Relaxed crystal structures

Ga3AlSb4 (P-43m), relaxed in HSE06+D3:
{"group": "P-43m", "cell": {"a": 6.055}, "sites": [["Ga", "3c", 0, 0.5, 0.5], ["Al", "1a", 0, 0, 0], ["Sb", "4e", 0.2504, 0.2504, 0.2504]]}

GaP (F-43m), relaxed in HSE06+D3:
{"group": "F-43m", "cell": {"a": 5.405}, "sites": [["Ga", "4a", 0, 0, 0], ["P", "4c", 0.25, 0.25, 0.25]]}

CdGa4As4S (R3m), relaxed in HSE06+D3:
{"group": "R3m", "cell": {"a": 3.979, "c": 49.212}, "sites": [["Cd", "3a", 0, 0, 0], ["Ga", "3a", 0, 0, 0.1997], ["Ga", "3a", 0, 0, 0.4016], ["Ga", "3a", 0, 0, 0.5985], ["Ga", "3a", 0, 0, 0.8006], ["As", "3a", 0, 0, 0.052], ["As", "3a", 0, 0, 0.2493], ["As", "3a", 0, 0, 0.4512], ["As", "3a", 0, 0, 0.8502], ["S", "3a", 0, 0, 0.645]]}

AgZnGaS3 (Cm), relaxed in HSE06+D3:
{"group": "Cm", "cell": {"a": 12.817, "b": 3.762, "c": 5.614, "beta": 115.78}, "sites": [["Ag", "2a", 0, 0, 0], ["Zn", "2a", 0.3322, 0, 0.315], ["Ga", "2a", 0.6634, 0, 0.6633], ["S", "2a", 0.1769, 0, 0.4365], ["S", "2a", 0.4984, 0, 0.6991], ["S", "2a", 0.8182, 0, 0.0641]]}

AgZnGaS3 (I-42d), relaxed in HSE06+D3:
{"group": "I-42d", "cell": {"a": 5.562, "c": 31.457}, "sites": [["Zn", "4a", 0, 0, 0], ["Zn", "4b", 0, 0, 0.5], ["Ag", "8c", 0, 0, 0.1694], ["Ga", "8c", 0, 0, 0.3337], ["S", "8d", 0.2773, 0.25, 0.125], ["S", "16e", 0.2692, 0.7734, 0.0398]]}

AgGaS2 (I-42d), relaxed in HSE06+D3:
{"group": "I-42d", "cell": {"a": 5.699, "c": 10.276}, "sites": [["Ag", "4a", 0, 0, 0], ["Ga", "4b", 0, 0, 0.5], ["S", "8d", 0.2882, 0.25, 0.125]]}

AgZnGaSe3 (Cm), relaxed in HSE06+D3:
{"group": "Cm", "cell": {"a": 13.448, "b": 3.958, "c": 5.865, "beta": 116.03}, "sites": [["Ag", "2a", 0, 0, 0], ["Zn", "2a", 0.3317, 0, 0.3452], ["Ga", "2a", 0.6632, 0, 0.6592], ["Se", "2a", 0.1748, 0, 0.9159], ["Se", "2a", 0.4972, 0, 0.2868], ["Se", "2a", 0.821, 0, 0.5726]]}

AgZnGaSe3 (I-42d), relaxed in HSE06+D3:
{"group": "I-42d", "cell": {"a": 5.815, "c": 33.11}, "sites": [["Zn", "4a", 0, 0, 0], ["Zn", "4b", 0, 0, 0.5], ["Ag", "8c", 0, 0, 0.1697], ["Ga", "8c", 0, 0, 0.3339], ["Se", "8d", 0.2697, 0.25, 0.125], ["Se", "16e", 0.2666, 0.7705, 0.0399]]}

AgGaSe2 (I-42d), relaxed in HSE06+D3:
{"group": "I-42d", "cell": {"a": 5.945, "c": 10.847}, "sites": [["Ag", "4a", 0, 0, 0], ["Ga", "4b", 0, 0, 0.5], ["Se", "8d", 0.2813, 0.25, 0.125]]}
